Relaxed structures from a DFT study of these cases:
- bulk polar (Pca21) Hf0.5Zr0.5O2; ordered alloy, stress-free
- bulk hcp Ru; stress-free
- a shorted capacitor of polar (Pca21) Hf0.5Zr0.5O2 (111) between Ru(0001) electrodes; 6 cation planes thick, ordered alloy, hcp Ru strained to fit the film, abrupt single-domain model

They can include metastable forms, forms that only their symmetry keeps from distorting, and reference structures, such as a clean host or a free molecule. Many lattices were held, and may come from another functional. Learned potentials proposed many of the starting structures, and made any amorphous part.

A periodic stack of film and electrode (1 H, 12 Hf, 48 O, 42 Ru and 12 Zr atoms), relaxed in r2SCAN+rVV10 with its third lattice vector free:
115
Lattice="-3.4862 6.227 0 -7.2698 0 0 1.5755 1.4136 30.9018" pbc="T T T"
Hf -8.962 3.226 0.15
O -3.604 2.019 0.494
O -9.049 5.37 0.934
O -6.824 2.933 1
H -5.615 3.467 1.748
O -0.666 0.39 1.751
O -4.69 3.774 2.04
O -6.831 6.232 2.089
O -1.886 3.183 2.251
O -5.499 1.17 2.813
Hf -3.574 2.009 2.76
Zr -7.318 2.078 2.919
Zr -8.702 5.279 2.998
Hf -5.222 5.434 3.19
O -6.961 4.117 3.522
O -1.807 1.231 3.852
O -3.259 5.104 3.887
O -4.122 2.534 4.648
O -8.092 5.851 4.967
O -6.864 2.118 5.081
O -5.382 5.353 5.274
O -1.719 3.306 5.701
Hf -7.054 4.144 5.763
Zr -3.534 4.21 5.865
Zr -1.43 1.184 5.992
Hf -5.188 1.253 6.048
O -3.175 6.231 6.468
O -5.264 3.329 6.772
O -3.253 1.04 6.86
O -7.62 4.65 7.63
O -0.82 1.764 7.916
O -3.069 4.231 8.021
O -5.381 1.223 8.182
O -5.209 5.436 8.593
Hf -3.263 6.261 8.707
Zr -7.027 6.337 8.824
Zr -4.923 3.303 8.899
Hf -1.41 3.381 9.016
O -3.18 2.124 9.421
O -8.765 5.452 9.743
O -6.731 3.159 9.814
O -0.38 0.561 10.563
O -4.279 3.929 10.8
O -6.555 6.32 10.964
O -1.584 3.354 11.144
O -5.21 1.311 11.55
Hf -3.268 2.158 11.618
Zr -7.036 2.212 11.754
Zr -8.39 5.402 11.867
Hf -4.879 5.481 11.988
O -6.614 4.23 12.406
O -1.538 1.346 12.686
O -2.933 5.37 12.778
O -3.967 2.832 13.36
O -7.671 6.062 13.763
O -6.618 2.19 13.888
O -5.047 5.512 14.167
O -1.379 3.557 14.365
Hf -6.757 4.287 14.6
Zr -3.252 4.276 14.73
Zr -1.091 1.318 14.793
Hf -4.915 1.387 14.807
O -2.992 1.742 15.447
O -2.759 6.361 15.37
O -5.074 3.398 15.511
Ru -9.435 6.656 17.424
Ru -3.149 1.41 17.477
Ru -0.619 2.343 17.525
Ru -5.268 3.246 17.532
Ru -7.329 4.949 17.492
Ru -4.69 5.854 17.55
Ru -2.594 4.081 17.581
Ru -4.792 1.679 19.501
Ru -2.156 2.568 19.58
Ru -6.83 3.491 19.575
Ru -4.186 4.36 19.58
Ru -1.573 5.258 19.58
Ru -6.241 6.132 19.552
Ru -3.614 7.037 19.554
Ru -3.248 1.396 21.649
Ru -0.606 2.288 21.663
Ru -5.264 3.165 21.654
Ru -2.643 4.07 21.67
Ru -7.297 4.968 21.666
Ru -4.684 5.854 21.661
Ru -9.331 6.75 21.652
Ru -4.789 1.676 23.802
Ru -2.155 2.571 23.791
Ru -6.834 3.47 23.801
Ru -4.21 4.348 23.786
Ru -1.576 5.258 23.806
Ru -6.248 6.129 23.802
Ru -3.6 7.032 23.811
Ru -3.218 1.407 25.89
Ru -0.62 2.278 25.929
Ru -5.29 3.166 25.873
Ru -2.637 4.062 25.865
Ru -7.315 4.937 25.935
Ru -4.668 5.853 25.887
Ru -2.064 6.735 25.956
Ru -4.179 4.345 27.831
Ru -4.689 1.782 27.944
Ru -2.152 2.551 27.913
Ru -6.214 6.097 27.902
Ru -6.817 3.403 27.965
Ru -1.611 5.227 27.981
Ru -3.692 6.998 28.01
O -6.21 5.821 29.897
O -4.121 2.363 30.044
O 0.514 3.037 30.063
O -1.724 5.572 30.111
Zr -3.647 4.563 30.414
O -3.891 6.749 30.398
Zr -5.784 7.633 30.785
Hf -1.987 7.578 30.78
